Relaxed structures from a DFT study of these cases:
- a single Cu adatom on bare RuO2(110)
- a 2-atom Cu cluster on bare RuO2(110)
- a 3-atom Cu cluster on bare RuO2(110)
- a 4-atom Cu cluster on bare RuO2(110)
- a 5-atom Cu cluster on bare RuO2(110)
- a 6-atom Cu cluster on bare RuO2(110)

They can include metastable forms and reference structures, such as a clean host or a free molecule. Learned potentials proposed many of the starting structures, and made any amorphous part.

A slab (Cu6O72Ru36, net moment 3.4 μB), relaxed in PBEsol with the first 36 atoms held:
114
Lattice="11.253 0 0 -4.1649 10.4539 0 0 0 27.3" pbc="T T F"
O 0 0 2
O 8.684 1.742 2
O 6.114 3.484 2
O 3.544 5.227 2
O 0.975 6.969 2
O -1.595 8.711 2
O 2.367 0.725 3.229
Ru 4.342 0.871 3.229
Ru 9.968 0.871 3.229
O 6.316 1.017 3.229
O -0.202 2.467 3.229
Ru 1.772 2.613 3.229
Ru 7.399 2.613 3.229
O 3.747 2.759 3.229
O 8.481 4.21 3.229
Ru -0.797 4.356 3.229
Ru 4.829 4.356 3.229
O 1.177 4.502 3.229
O 5.912 5.952 3.229
Ru 2.259 6.098 3.229
Ru 7.886 6.098 3.229
O -1.393 6.244 3.229
O 3.342 7.694 3.229
Ru -0.31 7.84 3.229
Ru 5.316 7.84 3.229
O 7.291 7.986 3.229
O 0.772 9.437 3.229
Ru -2.88 9.582 3.229
Ru 2.747 9.582 3.229
O 4.721 9.728 3.229
O 0 0 4.457
O 8.684 1.742 4.457
O 6.114 3.484 4.457
O 3.544 5.227 4.457
O 0.975 6.969 4.457
O -1.595 8.711 4.457
O 4.34 0.876 5.11
O 1.778 2.614 5.11
O -0.786 4.353 5.106
O 7.893 6.098 5.106
O 5.313 7.847 5.104
O 2.739 9.592 5.108
Ru 5.622 0.008 6.316
Ru 3.059 1.746 6.322
Ru 0.497 3.484 6.317
Ru -2.075 5.227 6.307
Ru 6.601 6.974 6.308
Ru 4.031 8.717 6.309
Ru 0.002 0.002 6.398
O 1.971 0.142 6.374
O 6.717 1.61 6.38
Ru 8.685 1.746 6.405
O -0.6 1.882 6.376
O 4.147 3.35 6.378
Ru 6.116 3.49 6.401
O 8.084 3.625 6.374
O 1.579 5.094 6.379
Ru 3.548 5.232 6.399
O 5.516 5.37 6.371
O -0.991 6.837 6.377
Ru 0.978 6.973 6.405
O 2.946 7.109 6.372
O 7.69 8.577 6.373
Ru -1.594 8.714 6.399
O 0.375 8.851 6.376
O 5.123 10.32 6.375
O 1.782 2.613 7.549
O -0.783 4.352 7.525
O 7.896 6.098 7.501
O 5.309 7.852 7.513
O 2.741 9.593 7.523
O 4.338 0.88 7.551
O -0.006 0.019 8.319
O 8.688 1.747 8.338
O 6.127 3.481 8.325
O 3.535 5.239 8.322
O 0.985 6.975 8.338
O -1.575 8.714 8.323
Ru 4.327 0.893 9.422
Ru 1.805 2.603 9.419
Ru -0.752 4.337 9.392
O 5.941 5.97 9.421
Ru 7.915 6.091 9.41
Ru 5.318 7.851 9.429
O 7.296 7.968 9.418
Ru 2.723 9.611 9.389
O 8.545 4.226 9.519
O -1.372 6.195 9.517
O 3.34 7.754 9.52
O 4.676 9.725 9.518
O 2.37 0.721 9.608
Ru 9.973 0.857 9.603
O 6.28 1.026 9.584
O -0.15 2.468 9.585
Ru 7.407 2.643 9.602
O 3.763 2.775 9.613
Ru 4.846 4.389 9.578
O 1.208 4.469 9.588
Ru 2.287 6.114 9.607
Ru -0.322 7.837 9.599
O 0.762 9.483 9.582
Ru -2.893 9.572 9.572
O 8.689 1.75 10.642
O 0.979 6.976 10.642
O 6.258 3.707 10.841
O 3.684 5.436 10.847
O -1.734 8.517 10.832
O 6.961 10.268 10.839
Cu 7.048 5.145 11.716
Cu 4.775 6.734 11.663
Cu -2.776 7.252 11.713
Cu 6.159 8.775 11.659
Cu 6.568 7.011 13.111
Cu 8.473 5.719 13.481

A slab (Cu6O72Ru36, net moment 3.5 μB), relaxed in PBEsol with the first 36 atoms held:
114
Lattice="11.253 0 0 -4.1649 10.4539 0 0 0 27.3" pbc="T T F"
O 0 0 2
O 8.684 1.742 2
O 6.114 3.484 2
O 3.544 5.227 2
O 0.975 6.969 2
O -1.595 8.711 2
O 2.367 0.725 3.229
Ru 4.342 0.871 3.229
Ru 9.968 0.871 3.229
O 6.316 1.017 3.229
O -0.202 2.467 3.229
Ru 1.772 2.613 3.229
Ru 7.399 2.613 3.229
O 3.747 2.759 3.229
O 8.481 4.21 3.229
Ru -0.797 4.356 3.229
Ru 4.829 4.356 3.229
O 1.177 4.502 3.229
O 5.912 5.952 3.229
Ru 2.259 6.098 3.229
Ru 7.886 6.098 3.229
O -1.393 6.244 3.229
O 3.342 7.694 3.229
Ru -0.31 7.84 3.229
Ru 5.316 7.84 3.229
O 7.291 7.986 3.229
O 0.772 9.437 3.229
Ru -2.88 9.582 3.229
Ru 2.747 9.582 3.229
O 4.721 9.728 3.229
O 0 0 4.457
O 8.684 1.742 4.457
O 6.114 3.484 4.457
O 3.544 5.227 4.457
O 0.975 6.969 4.457
O -1.595 8.711 4.457
O 4.338 0.874 5.106
O 1.764 2.619 5.106
O -0.801 4.359 5.109
O 7.89 6.095 5.11
O 5.326 7.833 5.108
O 2.751 9.579 5.104
Ru 3.053 1.745 6.308
Ru 0.481 3.489 6.316
Ru -2.082 5.227 6.322
Ru 6.608 6.964 6.317
Ru 4.034 8.71 6.309
Ru 1.464 10.452 6.309
Ru 0 -0.001 6.405
O 1.969 0.136 6.377
O 6.715 1.602 6.373
Ru 8.683 1.74 6.399
O -0.601 1.878 6.379
O 4.147 3.348 6.377
Ru 6.115 3.482 6.401
O 8.084 3.622 6.378
O 1.577 5.09 6.379
Ru 3.545 5.227 6.405
O 5.513 5.362 6.379
O -0.994 6.831 6.377
Ru 0.976 6.97 6.399
O 2.943 7.106 6.375
O 7.691 8.575 6.38
Ru -1.593 8.712 6.401
O 0.376 8.85 6.373
O 5.12 10.317 6.375
O 4.336 0.875 7.502
O 1.761 2.621 7.526
O -0.804 4.36 7.549
O 5.325 7.835 7.523
O 2.757 9.576 7.514
O 7.893 6.093 7.551
O 11.25 0.001 8.338
O 8.698 1.737 8.319
O 6.106 3.497 8.325
O 3.543 5.231 8.338
O 0.984 6.957 8.319
O -1.609 8.715 8.325
Ru 4.32 0.886 9.412
O 6.292 1.007 9.422
Ru 1.733 2.64 9.392
Ru -0.826 4.375 9.419
Ru 7.907 6.084 9.422
Ru 5.345 7.821 9.389
O 0.772 9.463 9.422
Ru 2.749 9.581 9.431
O 2.352 0.783 9.519
O 3.688 2.752 9.52
O 3.393 7.706 9.52
O 4.729 9.677 9.519
Ru 9.947 0.865 9.604
O -0.227 2.509 9.584
Ru 7.388 2.587 9.577
O 8.469 4.202 9.613
Ru 4.826 4.335 9.6
O 1.13 4.509 9.584
O 5.954 5.953 9.582
Ru 2.258 6.12 9.605
O -1.389 6.258 9.613
Ru -0.29 7.86 9.577
O 7.306 7.947 9.582
Ru -2.862 9.593 9.6
O 0.001 0.002 10.639
O 3.543 5.226 10.639
O 8.556 1.546 10.848
O 5.976 3.275 10.837
O 1.109 7.16 10.848
O -1.451 8.917 10.837
Cu 7.482 0.231 11.658
Cu 5.172 1.842 11.71
Cu 1.934 8.644 11.658
Cu -0.418 10.194 11.71
Cu 1.509 10.421 13.084
Cu 3.777 1.254 13.495

A slab (Cu6O72Ru36, net moment 7.6 μB), relaxed in r2SCAN+rVV10 with the first 36 atoms held:
114
Lattice="11.253 0 0 -4.1649 10.4539 0 0 0 27.3" pbc="T T F"
O 0 0 2
O 8.684 1.742 2
O 6.114 3.484 2
O 3.544 5.227 2
O 0.975 6.969 2
O -1.595 8.711 2
O 2.367 0.725 3.229
Ru 4.342 0.871 3.229
Ru 9.968 0.871 3.229
O 6.316 1.017 3.229
O -0.202 2.467 3.229
Ru 1.772 2.613 3.229
Ru 7.399 2.613 3.229
O 3.747 2.759 3.229
O 8.481 4.21 3.229
Ru -0.797 4.356 3.229
Ru 4.829 4.356 3.229
O 1.177 4.502 3.229
O 5.912 5.952 3.229
Ru 2.259 6.098 3.229
Ru 7.886 6.098 3.229
O -1.393 6.244 3.229
O 3.342 7.694 3.229
Ru -0.31 7.84 3.229
Ru 5.316 7.84 3.229
O 7.291 7.986 3.229
O 0.772 9.437 3.229
Ru -2.88 9.582 3.229
Ru 2.747 9.582 3.229
O 4.721 9.728 3.229
O 0 0 4.457
O 8.684 1.742 4.457
O 6.114 3.484 4.457
O 3.544 5.227 4.457
O 0.975 6.969 4.457
O -1.595 8.711 4.457
O 4.324 0.883 5.094
O 1.762 2.621 5.1
O -0.797 4.356 5.104
O 7.897 6.091 5.1
O 5.334 7.828 5.094
O 2.747 9.582 5.091
Ru 5.614 0.009 6.303
Ru 3.051 1.747 6.332
Ru 0.484 3.487 6.332
Ru -2.078 5.224 6.332
Ru 6.607 6.965 6.332
Ru 4.044 8.703 6.303
Ru 0.001 0.001 6.436
O 1.974 0.145 6.396
O 6.708 1.599 6.369
Ru 8.684 1.742 6.396
O -0.591 1.888 6.38
O 4.14 3.339 6.397
Ru 6.115 3.486 6.436
O 8.087 3.634 6.38
O 1.572 5.078 6.381
Ru 3.544 5.226 6.436
O 5.519 5.372 6.396
O -1.003 6.824 6.381
Ru 0.975 6.969 6.396
O 2.951 7.113 6.369
O 7.684 8.566 6.396
Ru -1.596 8.71 6.436
O 0.377 8.858 6.369
O 5.117 10.307 6.369
O 4.319 0.887 7.545
O 5.34 7.825 7.545
O 2.747 9.583 7.476
O 1.763 2.62 7.583
O -0.797 4.356 7.598
O 7.895 6.092 7.583
O 8.72 1.796 8.305
O 0.939 6.917 8.305
O 0.009 0.013 8.387
O 6.123 3.497 8.388
O 3.536 5.215 8.388
O -1.603 8.7 8.387
Ru 2.747 9.583 9.346
O 6.32 1 9.386
Ru 1.744 2.634 9.439
Ru 7.916 6.078 9.439
O 3.34 7.712 9.386
O 0.789 9.441 9.386
O 4.705 9.725 9.386
Ru 4.322 0.885 9.457
Ru -0.797 4.356 9.452
Ru 5.337 7.827 9.457
O 2.336 0.765 9.634
Ru 9.915 0.881 9.623
Ru 7.428 2.567 9.624
O 3.699 2.774 9.634
O 5.961 5.938 9.634
Ru 2.232 6.144 9.624
Ru -0.257 7.832 9.623
O 7.323 7.947 9.633
O -0.22 2.478 9.716
O 8.498 4.197 9.717
Ru 4.83 4.356 9.656
O 1.161 4.515 9.717
O -1.374 6.234 9.717
Ru -2.88 9.583 9.655
O 8.535 1.522 10.943
O 6.044 3.24 10.868
O 3.616 5.472 10.868
O 1.124 7.19 10.942
O -1.395 8.868 10.867
O 6.889 10.299 10.867
Cu 5.51 1.543 11.64
Cu 4.149 7.17 11.64
Cu 5.515 9.172 11.641
Cu -0.021 9.994 11.641
Cu 7.563 0.08 11.739
Cu 2.096 8.631 11.738

A slab (Cu6O72Ru36, net moment 5.3 μB), relaxed in RPBE with the first 36 atoms held:
114
Lattice="11.253 0 0 -4.1649 10.4539 0 0 0 27.3" pbc="T T F"
O 0 0 2
O 8.684 1.742 2
O 6.114 3.484 2
O 3.544 5.227 2
O 0.975 6.969 2
O -1.595 8.711 2
O 2.367 0.725 3.229
Ru 4.342 0.871 3.229
Ru 9.968 0.871 3.229
O 6.316 1.017 3.229
O -0.202 2.467 3.229
Ru 1.772 2.613 3.229
Ru 7.399 2.613 3.229
O 3.747 2.759 3.229
O 8.481 4.21 3.229
Ru -0.797 4.356 3.229
Ru 4.829 4.356 3.229
O 1.177 4.502 3.229
O 5.912 5.952 3.229
Ru 2.259 6.098 3.229
Ru 7.886 6.098 3.229
O -1.393 6.244 3.229
O 3.342 7.694 3.229
Ru -0.31 7.84 3.229
Ru 5.316 7.84 3.229
O 7.291 7.986 3.229
O 0.772 9.437 3.229
Ru -2.88 9.582 3.229
Ru 2.747 9.582 3.229
O 4.721 9.728 3.229
O 0 0 4.457
O 8.684 1.742 4.457
O 6.114 3.484 4.457
O 3.544 5.227 4.457
O 0.975 6.969 4.457
O -1.595 8.711 4.457
O 4.324 0.882 5.141
O 1.764 2.619 5.149
O -0.798 4.355 5.148
O 7.894 6.092 5.149
O 5.333 7.828 5.141
O 2.747 9.582 5.137
Ru 5.613 0.009 6.37
O 6.707 1.604 6.433
Ru 3.05 1.746 6.4
Ru 8.682 1.74 6.447
O -0.596 1.881 6.441
Ru 0.483 3.487 6.399
O 8.083 3.627 6.441
O 1.575 5.083 6.44
Ru -2.079 5.223 6.399
O -1 6.829 6.44
Ru 0.976 6.971 6.446
Ru 6.607 6.964 6.4
O 2.951 7.106 6.433
Ru 4.045 8.701 6.37
O 0.371 8.856 6.433
O 5.122 10.308 6.433
Ru 0 0.001 6.496
O 1.969 0.137 6.465
O 4.145 3.346 6.464
Ru 6.115 3.485 6.497
Ru 3.543 5.225 6.496
O 5.513 5.364 6.465
O 7.689 8.573 6.464
Ru -1.595 8.709 6.496
O 4.321 0.884 7.643
O 5.337 7.825 7.643
O 2.746 9.582 7.575
O 1.76 2.62 7.67
O -0.798 4.355 7.689
O 7.897 6.089 7.67
O 8.703 1.771 8.384
O 0.953 6.937 8.384
O 0.007 0.002 8.488
O 6.113 3.492 8.489
O 3.542 5.217 8.489
O -1.603 8.706 8.488
Ru 2.746 9.582 9.485
Ru 4.321 0.883 9.611
O 6.313 0.993 9.558
Ru 1.741 2.633 9.569
Ru -0.798 4.354 9.586
Ru 7.916 6.075 9.569
O 3.344 7.716 9.557
Ru 5.335 7.825 9.612
O 0.792 9.446 9.557
O 4.7 9.716 9.558
O 2.341 0.769 9.753
Ru 9.897 0.889 9.764
O -0.221 2.477 9.813
Ru 7.442 2.553 9.764
O 3.694 2.765 9.754
O 8.498 4.196 9.812
Ru 4.828 4.354 9.781
O 1.159 4.512 9.814
O 5.962 5.943 9.753
O -1.376 6.231 9.814
Ru 2.214 6.156 9.764
Ru -0.24 7.819 9.764
O 7.316 7.939 9.753
Ru -2.88 9.581 9.78
O 6.046 3.272 10.996
O 3.61 5.437 10.997
O -1.425 8.85 10.997
O 6.918 10.313 10.996
O 8.562 1.561 11.136
O 1.095 7.147 11.136
Cu 5.43 1.609 11.913
Cu 4.227 7.099 11.913
Cu 5.607 9.122 11.914
Cu -0.114 10.04 11.914
Cu 7.58 0.106 12.007
Cu 2.077 8.602 12.007

A slab (Cu6O72Ru36, net moment 8.2 μB), relaxed in r2SCAN+rVV10 with the first 36 atoms held:
114
Lattice="11.253 0 0 -4.1649 10.4539 0 0 0 27.3" pbc="T T F"
O 0 0 2
O 8.684 1.742 2
O 6.114 3.484 2
O 3.544 5.227 2
O 0.975 6.969 2
O -1.595 8.711 2
O 2.367 0.725 3.229
Ru 4.342 0.871 3.229
Ru 9.968 0.871 3.229
O 6.316 1.017 3.229
O -0.202 2.467 3.229
Ru 1.772 2.613 3.229
Ru 7.399 2.613 3.229
O 3.747 2.759 3.229
O 8.481 4.21 3.229
Ru -0.797 4.356 3.229
Ru 4.829 4.356 3.229
O 1.177 4.502 3.229
O 5.912 5.952 3.229
Ru 2.259 6.098 3.229
Ru 7.886 6.098 3.229
O -1.393 6.244 3.229
O 3.342 7.694 3.229
Ru -0.31 7.84 3.229
Ru 5.316 7.84 3.229
O 7.291 7.986 3.229
O 0.772 9.437 3.229
Ru -2.88 9.582 3.229
Ru 2.747 9.582 3.229
O 4.721 9.728 3.229
O 0 0 4.457
O 8.684 1.742 4.457
O 6.114 3.484 4.457
O 3.544 5.227 4.457
O 0.975 6.969 4.457
O -1.595 8.711 4.457
O 4.338 0.873 5.101
O 1.775 2.611 5.101
O -0.79 4.35 5.098
O 7.889 6.095 5.1
O 5.313 7.842 5.098
O 2.739 9.587 5.1
Ru 5.621 0.003 6.326
Ru 3.057 1.742 6.329
Ru 0.492 3.481 6.326
Ru -2.08 5.225 6.322
Ru 6.597 6.971 6.327
Ru 4.032 8.71 6.323
O 1.975 0.147 6.382
O 6.709 1.596 6.385
Ru 8.684 1.741 6.422
O -0.596 1.888 6.383
O 4.138 3.337 6.381
Ru 6.112 3.486 6.422
O 8.088 3.629 6.386
O 1.569 5.08 6.382
Ru 3.545 5.226 6.418
O 5.518 5.373 6.379
O -0.999 6.823 6.386
Ru 0.975 6.968 6.422
O 2.949 7.114 6.381
O 7.682 8.565 6.379
Ru -1.597 8.711 6.422
O 0.379 8.856 6.386
O 5.114 10.307 6.38
Ru -4.165 10.453 6.418
O 7.892 6.093 7.534
O 5.307 7.846 7.547
O 4.336 0.874 7.581
O 1.777 2.609 7.58
O -0.787 4.348 7.559
O 2.739 9.587 7.556
O 0.001 0.015 8.342
O 6.108 3.469 8.348
O 3.53 5.219 8.342
O -1.583 8.722 8.347
O 8.69 1.739 8.362
O 0.979 6.963 8.362
Ru 4.327 0.879 9.434
Ru 1.791 2.599 9.432
Ru -0.759 4.328 9.412
Ru 7.912 6.079 9.427
Ru 2.719 9.6 9.408
O 5.935 5.957 9.469
Ru 5.313 7.841 9.459
O 7.293 7.96 9.469
O 6.285 1.025 9.643
Ru 7.406 2.619 9.639
O 8.53 4.202 9.563
Ru 4.835 4.378 9.606
O -1.369 6.199 9.563
O 3.328 7.733 9.564
Ru -0.314 7.829 9.639
O 0.751 9.461 9.643
Ru -2.9 9.566 9.606
O 4.679 9.724 9.564
O 2.363 0.716 9.686
Ru 9.968 0.852 9.656
O -0.162 2.45 9.654
O 3.752 2.764 9.688
O 1.206 4.469 9.655
Ru 2.275 6.104 9.657
O 8.69 1.736 10.751
O 0.981 6.964 10.751
O 6.226 3.654 10.881
O 3.655 5.407 10.905
O -1.712 8.542 10.881
O 6.961 10.282 10.905
Cu 7.07 5.073 11.734
Cu 4.668 6.792 11.693
Cu -2.717 7.232 11.734
Cu 6.049 8.828 11.692
Cu 6.563 6.994 13.009
Cu 8.473 5.698 13.478

A slab (Cu6O72Ru36, net moment 4.4 μB), relaxed in RPBE with the first 36 atoms held:
114
Lattice="11.253 0 0 -4.1649 10.4539 0 0 0 27.3" pbc="T T F"
O 0 0 2
O 8.684 1.742 2
O 6.114 3.484 2
O 3.544 5.227 2
O 0.975 6.969 2
O -1.595 8.711 2
O 2.367 0.725 3.229
Ru 4.342 0.871 3.229
Ru 9.968 0.871 3.229
O 6.316 1.017 3.229
O -0.202 2.467 3.229
Ru 1.772 2.613 3.229
Ru 7.399 2.613 3.229
O 3.747 2.759 3.229
O 8.481 4.21 3.229
Ru -0.797 4.356 3.229
Ru 4.829 4.356 3.229
O 1.177 4.502 3.229
O 5.912 5.952 3.229
Ru 2.259 6.098 3.229
Ru 7.886 6.098 3.229
O -1.393 6.244 3.229
O 3.342 7.694 3.229
Ru -0.31 7.84 3.229
Ru 5.316 7.84 3.229
O 7.291 7.986 3.229
O 0.772 9.437 3.229
Ru -2.88 9.582 3.229
Ru 2.747 9.582 3.229
O 4.721 9.728 3.229
O 0 0 4.457
O 8.684 1.742 4.457
O 6.114 3.484 4.457
O 3.544 5.227 4.457
O 0.975 6.969 4.457
O -1.595 8.711 4.457
O 4.342 0.871 5.149
O 1.778 2.609 5.144
O -0.793 4.353 5.144
O 7.89 6.095 5.147
O 5.313 7.842 5.144
O 2.737 9.588 5.148
Ru 5.62 0.004 6.401
Ru 11.249 0.001 6.448
O 1.973 0.141 6.44
Ru 3.061 1.74 6.396
O -0.599 1.886 6.431
O 4.143 3.341 6.44
Ru 0.493 3.481 6.387
O 1.57 5.086 6.432
Ru -2.079 5.224 6.39
Ru 3.541 5.23 6.448
O 5.517 5.369 6.44
Ru 6.598 6.971 6.394
O 2.944 7.113 6.431
O 7.686 8.568 6.44
Ru 4.03 8.712 6.389
O 5.113 10.313 6.43
O 6.713 1.607 6.461
Ru 8.685 1.741 6.481
Ru 6.109 3.487 6.489
O 8.081 3.623 6.459
O -0.996 6.833 6.459
Ru 0.976 6.968 6.481
Ru -1.6 8.715 6.49
O 0.37 8.85 6.462
O -0.779 4.343 7.647
O 7.891 6.094 7.63
O 5.306 7.846 7.647
O 4.333 0.877 7.683
O 1.781 2.607 7.668
O 2.74 9.587 7.65
O -0.005 0.012 8.396
O 3.53 5.227 8.397
O 8.703 1.728 8.454
O 6.108 3.48 8.476
O 0.993 6.956 8.454
O -1.595 8.719 8.478
Ru -0.746 4.32 9.546
Ru 2.726 9.596 9.547
Ru 4.317 0.887 9.589
Ru 1.81 2.587 9.558
O 5.932 5.971 9.617
Ru 7.909 6.082 9.575
Ru 5.313 7.841 9.603
O 7.279 7.959 9.617
O 6.282 1.014 9.748
Ru 7.424 2.618 9.744
O 8.545 4.208 9.676
O -1.368 6.185 9.676
O 3.343 7.731 9.703
Ru -0.306 7.815 9.743
O 0.762 9.468 9.748
O 4.687 9.712 9.703
O 2.358 0.709 9.822
Ru 10.027 0.808 9.801
O -0.138 2.45 9.774
O 3.757 2.773 9.821
O 1.217 4.447 9.775
Ru 4.79 4.429 9.769
Ru 2.339 6.066 9.801
Ru -2.965 9.591 9.769
O 8.719 1.719 10.826
O 1.008 6.943 10.826
O 6.22 3.683 11.005
O -1.743 8.541 11.003
O 3.646 5.402 11.183
O 6.961 10.294 11.186
Cu 7.077 5.06 12.012
Cu 4.728 6.748 12.031
Cu -2.703 7.234 12.012
Cu 6.111 8.79 12.031
Cu 6.606 6.965 13.487
Cu 8.575 5.631 13.825
